Relaxed structures: amorphous Ni54Au46

A learned potential made each cell by melting and quenching, and DFT then relaxed it at 0 K.

A cell of the glass, with its volume free (46 Au and 54 Ni atoms), relaxed in r2SCAN:
100
Lattice="11.2235 0 0 0 11.2235 0 0 0 11.2235" pbc="T T T"
Ni 9.391 1.568 0.124
Au 3.29 9.716 0.305
Au 3.31 1.225 0.494
Ni 6.229 6.454 0.668
Ni 2.177 7.441 0.826
Ni 8.248 10.746 0.788
Ni 1.621 3.071 0.988
Ni 8.536 6.585 1.025
Au 5.704 10.919 1.016
Ni 7.296 2.02 1.092
Ni 10.53 11.002 1.228
Ni 9.704 8.753 1.317
Ni 0.813 9.24 1.259
Ni 7.236 8.579 1.445
Ni 2.664 5.242 1.739
Ni 11.057 6.718 1.692
Ni 7.173 4.445 1.833
Ni 4.906 4.758 1.804
Ni 10.992 2.112 1.927
Au 9.673 4.432 1.902
Ni 1.488 0.275 2.051
Au 4.306 7.276 2.243
Ni 8.957 1.177 2.472
Ni 5.567 2.539 2.509
Ni 3.31 3.138 2.557
Ni 0.803 4.374 2.772
Ni 6.78 6.64 2.943
Au 2.68 9.366 3.031
Ni 6.755 0.564 3.195
Ni 1.742 6.804 3.228
Ni 9.035 7.349 3.175
Au 4.007 0.621 3.355
Au 5.703 9.32 3.394
Au 8.578 9.939 3.39
Ni 7.713 2.835 3.536
Ni 10.757 0.269 3.644
Au 11.162 8.758 3.634
Au 1.397 2.123 3.94
Ni 5.895 4.377 3.947
Ni 3.618 5.314 3.866
Ni 10.056 2.994 4.024
Ni 10.834 5.981 4.041
Au 8.381 5.208 4.454
Ni 8.587 0.948 4.829
Ni 1.568 4.817 4.897
Ni 7.537 8.061 4.938
Ni 6.038 1.934 4.987
Au 3.681 3.052 5.097
Au 5.345 6.748 5.071
Au 1.47 10.741 5.235
Au 3.852 9.018 5.473
Ni 9.733 7.504 5.613
Ni 10.07 10.102 5.645
Au 1.123 7.352 5.747
Au 6.671 10.541 5.701
Au 10.87 1.599 6.012
Au 3.935 0.501 6.225
Au 10.545 4.55 6.24
Au 8.191 3.038 6.383
Au 5.657 4.214 6.489
Au 3.223 5.856 6.616
Au 7.474 6.221 6.92
Au 1.702 3.341 7.07
Au 8.771 0.337 7.417
Au 8.366 8.858 7.403
Au 5.619 8.394 7.515
Ni 10.925 8.69 7.517
Au 6.163 1.407 7.584
Au 2.153 9.369 7.564
Ni 0.038 10.921 7.704
Au 9.891 6.513 8.162
Ni 1.2 6.836 8.273
Au 2.211 0.896 8.483
Au 4.078 3.028 8.519
Ni 9.136 4.074 8.712
Au 5.128 5.847 8.748
Au 10.742 2.012 8.813
Ni 6.783 3.747 8.776
Ni 0.252 4.605 8.774
Au 4.428 10.533 8.897
Ni 2.702 5.129 9.035
Ni 8.179 1.934 9.376
Au 3.191 7.774 9.486
Au 7.102 10.808 9.617
Ni 1.771 3.005 9.822
Au 7.614 6.057 9.789
Ni 9.752 10.976 9.898
Au 0.967 10.148 10.014
Au 8.57 8.612 10.265
Au 5.665 1.868 10.406
Au 11.174 7.739 10.451
Au 5.709 8.486 10.471
Ni 9.928 5.511 10.638
Ni 5.92 4.339 10.931
Ni 10.784 3.38 10.981
Ni 8.277 3.744 10.966
Au 1.213 5.347 11.012
Ni 0.666 1.194 11.071
Ni 4.019 6.046 11.109
Ni 3.646 3.716 11.16

A cell of the glass, with its volume free (46 Au and 54 Ni atoms), relaxed in r2SCAN:
100
Lattice="11.2284 0 0 0 11.2284 0 0 0 11.2284" pbc="T T T"
Ni 5.235 5.324 0.376
Au 7.001 10.314 0.357
Au 2.432 3.555 0.553
Ni 3.285 9.412 0.608
Ni 0.495 9.602 0.596
Ni 7.005 3.696 0.675
Au 5.619 7.878 1.109
Ni 9.144 2.625 1.176
Ni 9.269 5.21 1.229
Ni 9.346 9.568 1.315
Ni 6.153 1.465 1.455
Ni 1.549 5.835 1.504
Ni 10.804 0.303 1.605
Ni 8.125 7.55 1.567
Ni 0.058 3.761 1.726
Ni 8.296 0.577 1.962
Ni 10.641 7.323 1.99
Ni 1.74 8.108 2.002
Au 3.65 1.332 2.075
Ni 6.902 5.478 2.197
Ni 5.034 10.425 2.162
Ni 1.987 10.488 2.248
Ni 1.206 1.878 2.253
Ni 3.865 6.235 2.261
Au 4.785 3.802 2.408
Ni 7.272 9.652 2.8
Ni 11.137 9.438 2.936
Ni 3.789 8.598 2.977
Au 7.344 2.989 3.128
Ni 9.923 1.765 3.234
Ni 2.242 4.29 3.152
Ni 9.52 3.989 3.258
Ni 0.072 5.457 3.284
Ni 8.887 6.213 3.354
Ni 9.121 8.479 3.6
Ni 9.354 10.781 3.727
Ni 2.15 6.687 3.832
Au 6.364 7.405 3.755
Au 6.508 0.593 3.964
Ni 3.39 10.776 4.064
Au 0.715 0.356 4.217
Ni 0.327 3.102 4.244
Ni 1.697 8.978 4.317
Ni 5.417 9.65 4.506
Au 2.903 2.22 4.57
Ni 11.011 7.318 4.603
Au 4.362 5.365 4.731
Ni 7.169 5.128 4.751
Ni 9.783 5.109 5.222
Au 5.703 2.997 5.405
Ni 8.503 7.184 5.482
Au 3.796 7.987 5.484
Au 7.801 9.721 5.54
Ni 8.381 3.233 5.573
Au 1.185 5.102 5.595
Au 9.776 1.108 5.787
Au 10.605 9.55 5.812
Au 4.573 0.489 6.119
Ni 6.134 6.861 6.233
Au 2.067 10.478 6.375
Au 0.952 2.151 6.675
Au 7.21 0.989 6.752
Au 3.289 3.776 6.839
Au 1.34 7.773 6.835
Ni 8.005 5.412 6.978
Ni 10.383 6.457 6.971
Au 5.619 9.284 7.181
Ni 5.65 4.771 7.311
Au 10.133 3.935 7.526
Au 8.842 8.322 7.741
Ni 7.539 3.255 7.867
Au 3.804 7.029 8.042
Au 1.339 5.252 8.321
Au 5.081 2.272 8.397
Au 0.543 0.044 8.568
Au 9.443 1.434 8.561
Au 3.47 11.125 8.579
Au 6.47 6.753 8.764
Au 7.594 10.485 8.847
Ni 9.01 6.11 9.037
Ni 11.103 7.284 9.034
Au 2.177 2.446 9.158
Au 1.946 8.933 9.417
Au 3.829 4.697 9.496
Ni 6.368 4.312 9.643
Au 5.042 8.98 9.835
Au 10.111 9.488 9.91
Au 8.883 3.852 10.115
Au 7.109 1.676 10.214
Ni 7.758 8.263 10.335
Au 0.049 5.093 10.709
Au 11.119 2.217 10.806
Au 4.651 0.325 10.911
Ni 9.269 0.408 11.001
Au 3.267 6.931 11.024
Au 1.88 0.384 11.125
Ni 4.867 2.903 11.095
Ni 7.458 6.001 11.062
Ni 9.675 7.177 11.052
Ni 0.792 7.464 11.167

A cell of the glass, with its volume free (46 Au and 54 Ni atoms), relaxed in r2SCAN:
100
Lattice="11.2588 0 0 0 11.2588 0 0 0 11.2588" pbc="T T T"
Ni 10.305 1.987 0.06
Au 0.745 6.358 0.056
Au 4.295 10.722 0.124
Au 6.505 6.1 0.174
Ni 1.354 1.888 0.293
Au 6.021 1.565 0.713
Ni 0.114 10.97 0.651
Ni 9.091 0.052 0.936
Au 1.862 9.043 0.923
Au 3.53 2.714 1.337
Au 0.104 3.968 1.269
Au 4.476 8.412 1.515
Ni 2.262 0.285 1.748
Au 4.13 5.592 1.781
Au 9.727 8.952 1.829
Au 6.832 10.184 1.834
Au 8.403 2.284 2.057
Ni 10.857 1.296 2.269
Au 10.532 6.347 2.402
Au 8.081 4.982 2.463
Au 6.649 7.328 2.639
Ni 1.461 2.424 2.807
Au 5.808 3.399 2.827
Au 4.615 0.543 2.973
Ni 0.553 10.358 2.955
Au 1.408 7.813 3.438
Ni 3.007 9.772 3.374
Au 1.845 4.955 3.505
Au 8.998 11.254 3.493
Ni 3.976 7.377 3.818
Ni 3.502 2.902 3.904
Au 10.482 3.475 3.913
Ni 5.294 9.444 3.87
Ni 2.341 0.7 4.158
Ni 7.645 9.225 4.218
Ni 4.351 5.133 4.26
Ni 7.784 3.237 4.488
Au 8.666 6.771 4.488
Ni 0.071 0.796 4.658
Ni 6.625 5.186 4.741
Au 10.238 9.111 4.708
Au 6.613 0.874 4.82
Ni 6.21 7.471 5.136
Ni 1.458 2.743 5.217
Au 11.179 6.251 5.215
Ni 1.416 9.919 5.164
Ni 5.407 3.213 5.421
Ni 3.841 10.756 5.644
Au 9.206 1.662 5.737
Ni 4.269 8.475 5.862
Ni 3.571 1.812 5.983
Ni 3.129 4.192 6.024
Au 2.487 6.715 5.992
Ni 6.21 9.869 6.026
Ni 8.463 10.572 6.149
Au 9.388 4.325 6.417
Ni 4.977 5.752 6.434
Ni 1.612 0.553 6.541
Ni 8.226 8.317 6.516
Ni 7.494 6.077 6.818
Ni 0.231 8.566 6.8
Ni 10.702 10.936 6.81
Ni 0.022 2.194 6.988
Ni 6.978 3.731 7.023
Ni 2.49 9.248 7.14
Au 0.763 4.694 7.329
Au 5.447 0.959 7.395
Ni 6.083 7.9 7.44
Ni 4.644 3.44 7.731
Ni 2.35 2.709 7.753
Au 9.987 6.694 7.842
Ni 4.734 9.797 7.911
Au 8.059 1.129 8.103
Ni 3.896 7.48 8.107
Ni 3.033 0.093 8.231
Ni 9.603 9.28 8.186
Ni 7.232 9.881 8.186
Ni 3.13 5.223 8.255
Ni 0.89 10.186 8.535
Au 1.348 7.252 8.687
Ni 8.267 5.002 8.838
Au 5.793 5.721 8.804
Au 10.044 3.103 9.007
Ni 7.848 7.494 8.969
Ni 0.966 1.393 9.073
Au 6.476 3.016 9.512
Ni 2.975 9.253 9.545
Au 10.121 0.098 9.608
Ni 6.22 0.094 9.777
Au 3.752 1.788 9.869
Au 1.396 3.928 9.968
Au 5.611 8.575 10.026
Au 10.956 8.784 10.417
Au 4.176 4.378 10.528
Ni 1.946 11.116 10.504
Ni 8.121 1.444 10.629
Au 8.125 9.542 10.618
Au 3.351 6.956 10.667
Au 9.166 6.753 11.112
Au 8.608 4.04 11.172

A cell of the glass, with its volume free (46 Au and 54 Ni atoms), relaxed in r2SCAN:
100
Lattice="11.2294 0 0 0 11.2294 0 0 0 11.2294" pbc="T T T"
Au 10.162 10.669 0.435
Au 0.159 2.986 0.491
Ni 1.721 7.368 0.496
Au 4.589 3.917 0.745
Ni 4.97 9.843 0.876
Au 4.25 6.854 1.117
Au 7.482 10.531 1.086
Au 5.518 1.301 1.315
Au 2.069 4.949 1.317
Au 9.158 4.298 1.437
Au 1.206 0.603 1.526
Ni 2.692 9.329 1.585
Au 6.682 5.464 1.698
Ni 6.444 8.128 1.801
Au 9.015 8.358 1.78
Ni 0.376 8.911 1.87
Au 10.977 6.407 2.093
Au 9.761 1.5 2.358
Ni 3.644 0.003 2.536
Au 3.083 2.48 2.607
Au 7.334 2.753 2.914
Ni 2.179 7.265 2.861
Ni 5.748 10.374 3.047
Ni 4.375 8.554 3.067
Au 11.201 3.923 3.232
Ni 8.628 6.375 3.291
Ni 7.768 0.199 3.532
Au 9.992 10.146 3.61
Au 5.044 4.181 3.688
Ni 2.379 4.713 3.779
Ni 6.323 6.789 3.818
Au 1.544 10.229 3.75
Ni 7.47 8.893 3.884
Ni 5.328 1.353 4.051
Au 0.881 1.634 4.229
Ni 3.959 6.463 4.161
Ni 0.343 7.926 4.201
Ni 3.974 10.681 4.811
Ni 10.507 5.696 4.927
Ni 2.837 8.502 4.911
Au 7.802 4.717 5.005
Ni 9.383 7.837 4.989
Ni 1.678 6.365 5.337
Ni 5.342 8.423 5.256
Ni 6.274 10.605 5.287
Au 7.651 1.645 5.556
Au 3.202 2.101 5.569
Ni 1.025 4.047 5.667
Ni 8.474 10.058 5.7
Ni 5.551 5.772 5.812
Au 10.252 0.671 5.93
Ni 3.347 4.716 5.896
Ni 10.993 9.429 5.946
Ni 7.342 7.344 6.01
Au 5.527 3.276 6.348
Au 9.787 3.367 6.397
Au 1.838 10.939 6.406
Ni 3.729 7.063 6.463
Ni 11.143 7.202 6.68
Ni 9.091 5.989 6.887
Ni 0.82 2.078 7.008
Ni 1.819 8.449 7.048
Ni 4.077 9.501 6.974
Au 5.352 0.657 7.258
Ni 9.11 8.472 7.306
Ni 0.027 5.044 7.605
Ni 6.943 5.053 7.619
Au 6.69 9.446 7.616
Ni 2.254 3.785 7.805
Ni 2.036 6.124 7.798
Ni 5.663 7.149 7.764
Ni 4.292 5.216 8.006
Au 8.82 0.005 8.15
Au 7.603 2.538 8.167
Au 2.961 1.267 8.395
Ni 7.792 7.019 8.632
Au 11.076 9.561 8.557
Ni 3.656 7.806 8.66
Ni 2.406 9.97 8.836
Ni 10.207 7.016 8.868
Ni 0.146 3.138 9.01
Au 5.014 2.985 9.179
Au 9.139 4.574 9.176
Ni 4.714 10.208 9.219
Ni 1.383 7.724 9.409
Au 0.649 0.726 9.759
Au 8.603 9.141 9.949
Au 6.613 0.542 9.985
Au 5.87 5.571 10.012
Ni 3.09 5.949 10.067
Au 9.365 1.787 10.263
Au 2.498 3.279 10.302
Au 0.443 5.45 10.27
Au 5.985 8.279 10.316
Ni 3.404 8.719 10.689
Ni 1.21 9.659 10.929
Au 3.319 0.229 11.011
Ni 10.727 7.953 11.016
Au 7.164 3.21 11.064
Au 8.477 6.512 11.067

A cell of the glass, with its volume free (46 Au and 54 Ni atoms), relaxed in r2SCAN:
100
Lattice="11.2317 0 0 0 11.2317 0 0 0 11.2317" pbc="T T T"
Ni 0.564 1.187 0.16
Ni 5.314 5.542 0.341
Au 10.409 5.644 0.312
Ni 9.144 8.102 0.374
Au 1.52 7.691 0.503
Ni 4.781 10.47 0.496
Au 9.583 2.377 0.792
Ni 6.923 9.272 0.864
Au 7.628 4.659 1.151
Au 4.662 3.317 1.264
Au 1.089 3.618 1.324
Au 4.649 7.967 1.333
Au 0.161 10.047 1.338
Ni 2.711 9.868 1.377
Au 6.804 0.655 1.501
Au 2.884 1.215 1.716
Au 3.099 5.664 1.814
Au 7.781 7.133 2.341
Au 10.689 7.355 2.458
Au 8.765 9.824 2.491
Au 0.073 1.376 2.78
Ni 4.478 10.76 2.809
Au 10.266 4.262 2.98
Au 5.623 5.51 3.012
Au 7.922 2.712 3.054
Au 2.025 8.195 3.202
Ni 1.816 10.778 3.385
Au 2.889 3.269 3.529
Au 5.35 1.817 3.611
Au 6.099 8.959 3.608
Au 1.312 5.621 3.922
Ni 10.991 9.882 3.901
Ni 8.228 5.272 4.07
Au 9.091 0.534 4.311
Au 9.114 7.969 4.616
Ni 3.6 9.565 4.613
Ni 3.175 0.792 4.687
Au 3.872 6.813 4.781
Au 6.323 3.904 5.145
Ni 5.441 10.961 5.117
Ni 0.243 0.815 5.278
Ni 0.48 8.023 5.273
Au 0.864 3.301 5.444
Au 6.625 6.749 5.5
Au 9.258 3.14 5.617
Au 10.324 5.689 5.614
Ni 1.607 10.253 5.791
Au 3.612 4.17 5.973
Au 7.67 9.858 5.996
Ni 10.315 9.889 6.101
Au 7.079 1.364 6.154
Ni 4.594 1.799 6.218
Ni 5.222 8.741 6.19
Ni 2.787 8.421 6.553
Ni 2.124 1.361 6.728
Au 1.594 6.203 6.791
Ni 9.528 0.764 6.852
Ni 3.913 10.758 6.853
Au 8.053 5.211 7.348
Au 9.249 7.817 7.385
Ni 0.352 0.035 7.58
Ni 10.911 2.54 7.634
Au 4.421 6.23 7.62
Ni 0.612 8.771 7.551
Au 5.8 3.659 7.833
Ni 6.202 9.996 8.027
Ni 8.349 2.454 8.086
Ni 6.651 7.608 8.106
Au 1.892 3.798 8.163
Ni 4.224 8.668 8.329
Au 10.753 5.278 8.446
Ni 2.301 10.217 8.423
Ni 8.11 0.034 8.507
Ni 6.161 1.245 8.611
Au 3.749 1.888 8.624
Ni 9.952 9.982 8.585
Ni 2.139 7.586 8.935
Ni 1.291 1.386 9.136
Ni 4.479 10.797 9.321
Ni 10.126 1.187 9.392
Ni 6.34 5.627 9.42
Ni 8.624 6.591 9.595
Ni 7.981 8.93 9.604
Ni 4.16 4.38 9.775
Au 10.895 7.869 9.754
Au 8.741 4.054 9.928
Ni 0.572 10.38 10.014
Ni 0.075 3.254 10.102
Ni 4.111 6.857 10.122
Ni 5.626 8.708 10.151
Ni 6.645 10.849 10.316
Ni 7.766 1.662 10.366
Ni 6.232 3.429 10.418
Au 1.861 5.349 10.419
Ni 3.182 9.098 10.433
Ni 2.677 0.209 10.646
Ni 2.592 2.708 10.741
Ni 4.999 1.424 10.846
Ni 6.982 7.098 11.131
Au 9.185 10.749 11.082

A cell of the glass, with its volume free (46 Au and 54 Ni atoms), relaxed in r2SCAN:
100
Lattice="11.2274 0 0 0 11.2274 0 0 0 11.2274" pbc="T T T"
Ni 2.864 10.489 0.247
Ni 0.195 3.545 0.312
Au 8.836 6.44 0.288
Ni 0.165 5.886 0.449
Au 0.809 0.922 0.604
Au 9.278 2.018 0.554
Ni 8.228 10.75 0.69
Au 7.018 3.887 0.751
Ni 2.421 5.491 0.802
Ni 11.068 8.1 0.995
Ni 4.854 0.171 1.061
Au 6.231 6.958 1.207
Ni 10.444 10.333 1.363
Ni 4.854 2.511 1.51
Ni 6.958 1.299 1.621
Ni 9.658 4.421 1.625
Ni 6.184 9.581 1.595
Au 2.412 3.195 1.737
Ni 3.802 7.206 1.79
Ni 1.469 9.625 1.849
Ni 4.76 4.882 1.853
Au 8.602 8.635 2.2
Ni 3.837 9.445 2.227
Ni 1.528 7.225 2.325
Ni 0.672 4.906 2.487
Ni 10.254 6.559 2.605
Au 2.786 0.605 2.718
Ni 9.213 0.597 2.716
Au 11.129 2.448 2.75
Ni 8.466 2.848 2.959
Au 7.7 5.513 3.07
Ni 6.187 3.259 3.213
Ni 5.21 1.105 3.315
Ni 2.923 5.348 3.259
Ni 11.065 8.743 3.349
Ni 0.277 11.172 3.358
Au 7.11 10.756 3.643
Ni 3.881 3.05 3.789
Au 6.325 7.925 3.98
Ni 2.025 9.716 4.177
Au 3.515 7.603 4.327
Ni 1.595 3.699 4.386
Au 10.059 4.582 4.448
Au 5.19 5.238 4.576
Au 4.527 10.279 4.592
Au 0.912 6.383 4.665
Au 9.062 7.392 4.745
Au 9.522 10.31 4.821
Au 9.998 1.826 5.114
Au 1.626 1.227 5.208
Au 7.555 3.629 5.287
Ni 5.416 2.139 5.393
Au 0.37 8.827 5.888
Au 7.497 0.883 6.15
Au 3.482 3.568 6.298
Au 6.541 9.526 6.424
Au 0.672 4.079 6.736
Au 5.343 7.018 6.715
Au 7.859 5.911 6.807
Ni 9.036 8.839 6.839
Au 3.42 9.028 6.803
Au 3.917 0.611 6.859
Au 2.503 6.217 6.921
Au 10.695 6.585 7.157
Au 9.941 0.337 7.425
Au 9.312 3.418 7.401
Au 1.331 10.761 7.46
Ni 1.898 2.066 7.712
Au 6.237 3.142 7.704
Ni 6.016 0.568 8.269
Ni 1.407 8.099 8.292
Au 4.332 4.955 8.597
Ni 10.615 9.341 8.576
Ni 4.086 2.301 8.843
Ni 5.374 9.39 8.799
Au 7.982 10.132 8.813
Au 8.776 7.399 8.933
Ni 3.734 7.528 8.94
Au 10.997 2.16 9.271
Ni 2.821 9.591 9.332
Au 8.072 1.713 9.371
Au 10.75 4.937 9.389
Au 6.178 6.881 9.413
Au 7.841 4.626 9.482
Ni 1.941 0.629 9.598
Ni 4.278 0.08 9.734
Ni 1.947 6.124 9.723
Au 2.088 3.595 9.836
Ni 11.187 7.455 9.941
Ni 10.055 11.213 10.186
Ni 5.77 1.926 10.561
Ni 0.697 9.738 10.577
Ni 6.336 10.859 10.615
Ni 7.214 8.69 10.839
Ni 9.52 9.032 10.78
Ni 4.396 3.901 10.916
Ni 4.212 6.304 10.885
Ni 4.633 8.833 11.062
Ni 3.353 1.68 11.154
Ni 2.254 7.979 11.216
